Relaxed surfaces of IrNi2 (Immm)

Miller indices refer to the conventional cell with roughly a = 2.5 Å, b = 7.7 Å, c = 3.6 Å. A slab's termination, or an adsorbate's site, needn't be the most stable one. Unless it was free, the lattice is the bulk crystal's, which may come from another functional.

A (031) slab (5 Ir and 10 Ni atoms, net moment 12.3 μB), relaxed in r2SCAN:
15
Lattice="2.6051 0 0 1.3026 6.6375 0 0 0 22.6494" pbc="T T F"
Ni 2.605 1.476 7.201
Ir 1.303 3.664 7.197
Ni 2.605 5.881 7.196
Ir 2.605 0.008 9.234
Ni 1.303 2.219 9.239
Ni 2.605 4.43 9.246
Ni 1.303 0.751 11.326
Ir 2.605 2.962 11.325
Ni 1.303 5.173 11.323
Ni 2.605 1.495 13.404
Ni 1.303 3.705 13.411
Ir 2.605 5.917 13.415
Ni 2.605 4.448 15.449
Ni 2.605 0.044 15.454
Ir 1.303 2.261 15.452

A (031) slab with H2O added as an adsorbate (2 H, 15 Ir, 30 Ni and 1 O atoms, net moment 37.1 μB), relaxed in r2SCAN with the first 27 atoms held:
48
Lattice="3.9077 6.6375 0 -3.9077 6.6375 0 0 0 22.6494" pbc="T T F"
Ir -1.303 3.664 5.947
Ir 1.303 3.664 5.947
Ni -2.605 5.881 5.946
Ni 0 5.881 5.946
Ni 2.605 5.881 5.946
Ir 0 10.301 5.947
Ni 0 1.476 5.951
Ni -1.303 8.114 5.951
Ni 1.303 8.114 5.951
Ir 0 0.008 7.984
Ni -1.303 2.219 7.989
Ni 1.303 2.219 7.989
Ni -2.605 4.43 7.996
Ni 0 4.43 7.996
Ni 2.605 4.43 7.996
Ir -1.303 6.645 7.984
Ir 1.303 6.645 7.984
Ni 0 8.856 7.989
Ir 0 2.962 10.075
Ni -1.303 5.173 10.073
Ni 1.303 5.173 10.073
Ni -2.605 7.389 10.076
Ni 0 7.389 10.076
Ni 2.605 7.389 10.076
Ir -1.303 9.6 10.075
Ir 1.303 9.6 10.075
Ni 0 11.811 10.073
Ni 0.001 1.49 12.147
Ni -1.301 3.707 12.153
Ni 1.306 3.703 12.159
Ir -2.6 5.92 12.175
Ir -0.006 5.921 12.178
Ir 2.605 5.913 12.157
Ni -1.302 8.121 12.179
Ni 1.302 8.127 12.151
Ni -0.005 10.339 12.156
Ni -0.024 0.056 14.188
Ir -1.301 2.261 14.209
Ir 1.301 2.271 14.196
Ni 0.013 4.426 14.186
Ni 2.607 4.45 14.195
Ni 1.328 6.689 14.196
Ir 0.004 8.913 14.197
Ni 1.293 11.061 14.177
Ni -1.295 6.653 14.312
O -1.323 6.56 16.433
H -1.411 7.505 16.63
H -2.183 6.173 16.651

A (031) slab with NH3 added as an adsorbate (3 H, 15 Ir, 1 N and 30 Ni atoms, net moment 37 μB), relaxed in r2SCAN with the first 27 atoms held:
49
Lattice="3.9077 6.6375 0 -3.9077 6.6375 0 0 0 22.6494" pbc="T T F"
Ir -1.303 3.664 5.947
Ir 1.303 3.664 5.947
Ni -2.605 5.881 5.946
Ni 0 5.881 5.946
Ni 2.605 5.881 5.946
Ir 0 10.301 5.947
Ni 0 1.476 5.951
Ni -1.303 8.114 5.951
Ni 1.303 8.114 5.951
Ir 0 0.008 7.984
Ni -1.303 2.219 7.989
Ni 1.303 2.219 7.989
Ni -2.605 4.43 7.996
Ni 0 4.43 7.996
Ni 2.605 4.43 7.996
Ir -1.303 6.645 7.984
Ir 1.303 6.645 7.984
Ni 0 8.856 7.989
Ir 0 2.962 10.075
Ni -1.303 5.173 10.073
Ni 1.303 5.173 10.073
Ni -2.605 7.389 10.076
Ni 0 7.389 10.076
Ni 2.605 7.389 10.076
Ir -1.303 9.6 10.075
Ir 1.303 9.6 10.075
Ni 0 11.811 10.073
Ni 0 1.49 12.147
Ni -1.303 3.707 12.149
Ni 1.302 8.127 12.147
Ni 1.308 3.698 12.156
Ir -2.598 5.921 12.179
Ir -0.006 5.921 12.178
Ir 2.605 5.91 12.156
Ni -1.302 8.114 12.182
Ni -0.004 10.337 12.156
Ni -0.034 0.057 14.186
Ir -1.303 2.263 14.211
Ir 1.301 2.269 14.196
Ni 0.017 4.417 14.17
Ni 2.605 4.448 14.193
Ni 1.334 6.694 14.187
Ir 0.003 8.909 14.194
Ni 1.288 11.056 14.174
Ni -1.3 6.646 14.347
N -1.298 6.479 16.373
H -0.518 5.919 16.703
H -2.159 6.06 16.709
H -1.217 7.412 16.765

A (031) slab with NH3 added as an adsorbate (3 H, 15 Ir, 1 N and 30 Ni atoms, net moment 36 μB), relaxed in r2SCAN with the first 27 atoms held:
49
Lattice="3.9077 6.6375 0 -3.9077 6.6375 0 0 0 22.6494" pbc="T T F"
Ir -1.303 3.664 5.947
Ir 1.303 3.664 5.947
Ni -2.605 5.881 5.946
Ni 0 5.881 5.946
Ni 2.605 5.881 5.946
Ir 0 10.301 5.947
Ni 0 1.476 5.951
Ni -1.303 8.114 5.951
Ni 1.303 8.114 5.951
Ir 0 0.008 7.984
Ni -1.303 2.219 7.989
Ni 1.303 2.219 7.989
Ni -2.605 4.43 7.996
Ni 0 4.43 7.996
Ni 2.605 4.43 7.996
Ir -1.303 6.645 7.984
Ir 1.303 6.645 7.984
Ni 0 8.856 7.989
Ir 0 2.962 10.075
Ni -1.303 5.173 10.073
Ni 1.303 5.173 10.073
Ni -2.605 7.389 10.076
Ni 0 7.389 10.076
Ni 2.605 7.389 10.076
Ir -1.303 9.6 10.075
Ir 1.303 9.6 10.075
Ni 0 11.811 10.073
Ni 1.301 3.711 12.147
Ni -1.303 8.13 12.142
Ni 0.002 10.349 12.147
Ni -0.029 1.508 12.174
Ni -1.303 3.696 12.166
Ir -2.603 5.919 12.163
Ir -0.002 5.919 12.163
Ir 2.605 5.93 12.163
Ni 1.331 8.145 12.174
Ir 1.323 2.259 14.19
Ni 0.028 4.446 14.175
Ni 2.605 4.451 14.197
Ni -3.884 6.668 14.191
Ni -1.303 6.676 14.198
Ni 1.279 6.668 14.191
Ir -0.02 8.897 14.19
Ni 1.275 11.084 14.175
Ir -1.303 2.248 14.329
N -1.303 2.274 16.481
H -0.474 1.801 16.823
H -1.303 3.23 16.817
H 1.776 8.439 16.823
